Relaxed crystal structures

Mn2TiO4 (P4322), relaxed in HSE06:
{"group": "P4_322", "cell": {"a": 6.146, "c": 8.576}, "sites": [["Mn", "4a", 0, 0.2545, 0], ["Mn", "4c", 0.2513, 0.2513, 0.625], ["Ti", "4b", 0.5, 0.2447, 0], ["O", "8d", 0.0367, 0.2724, 0.2544], ["O", "8d", 0.2709, 0.4853, 0.0219]]}

Ti2VO4 (C2/m), relaxed in HSE06:
{"group": "C2/m", "cell": {"a": 9.922, "b": 3.06, "c": 5.254, "beta": 104.03}, "sites": [["V", "2a", 0, 0, 0], ["Ti", "4i", 0.2246, 0, 0.7296], ["O", "4i", 0.1499, 0, 0.3594], ["O", "4i", 0.3668, 0, 0.0954]]}

Ca2VO3 (C2/m), relaxed in HSE06:
{"group": "C2/m", "cell": {"a": 5.664, "b": 9.809, "c": 5.626, "beta": 109.59}, "sites": [["V", "4g", 0, 0.1665, 0], ["Ca", "2b", 0, 0.5, 0], ["Ca", "2c", 0, 0, 0.5], ["Ca", "4h", 0, 0.6682, 0.5], ["O", "4i", 0.2343, 0, 0.2374], ["O", "8j", 0.2511, 0.3275, 0.2358]]}
